Relaxed structures from a DFT study of a free-standing (011) film of 8 cation layers cut from monoclinic (P21/c) ZrO2; at +3% biaxial strain, bare

They can include metastable forms, forms that only their symmetry keeps from distorting, and reference structures, such as a clean host or a free molecule. Many lattices were held, and may come from another functional. Learned potentials proposed many of the starting structures, and made any amorphous part.

A bulk crystal (ZrO2), relaxed in r2SCAN+rVV10 with the lattice of the film's plane held:
{"group": "P-1", "cell": {"a": 5.204, "b": 5.284, "c": 5.372, "alpha": 99.83, "beta": 92.89, "gamma": 90.57}, "sites": [["O", "2i", 0.18, 0.0626, 0.8566], ["O", "2i", 0.2442, 0.5432, 0.5272], ["O", "2i", 0.2544, 0.5456, 0.0266], ["O", "2i", 0.3196, 0.0618, 0.3535], ["Zr", "2i", 0.0388, 0.2786, 0.2092], ["Zr", "2i", 0.4535, 0.2686, 0.7103]]}

A film (32 O and 16 Zr atoms), relaxed in r2SCAN+rVV10:
48
Lattice="5.2836 0 0 0.8652 7.6166 0 0 0 27.3" pbc="T T F"
O 4.064 7.308 7.012
O 0.635 2.677 7.3
O 1.404 6.207 7.443
Zr 1.679 0.725 7.702
Zr 1.978 4.221 7.676
O 3.003 2.34 7.963
O 3.853 4.747 8.3
Zr 4.958 6.5 8.605
O 5.257 0.749 9.057
Zr 4.628 2.825 9.087
O 0.914 4.345 9.325
O 2.437 0.013 9.432
O 3.27 3.332 10.636
O 5.669 6.412 10.813
Zr 1.056 0.304 10.971
O 0.379 2.37 11.02
Zr 1.594 4.46 11.322
O 2.809 6.05 11.653
O 2.799 0.881 12.029
Zr 4.02 2.464 12.416
O 5.234 4.503 12.685
Zr 4.533 6.6 12.701
O 5.213 0.487 12.862
O 2.372 3.614 13.052
O 3.178 7.016 14.249
O 4.755 2.522 14.439
Zr 1.018 4.027 14.6
O 5.599 6.126 14.617
Zr 0.661 0.547 14.885
O 1.886 2.13 15.27
O 2.741 4.578 15.647
Zr 3.953 6.17 15.978
O 4.302 0.641 16.281
Zr 3.626 2.707 16.33
O 5.164 4.214 16.488
O 2.277 7.296 16.665
O 2.243 2.999 17.867
O 4.632 6.28 17.977
Zr 0.05 0.186 18.215
O 4.707 2.262 18.244
Zr 0.585 4.129 18.694
O 1.692 5.88 19
O 1.676 0.67 19.338
Zr 2.999 2.287 19.598
Zr 3.566 6.407 19.625
O 4.141 4.421 19.859
O 4.045 0.334 19.999
O 1.48 3.321 20.288
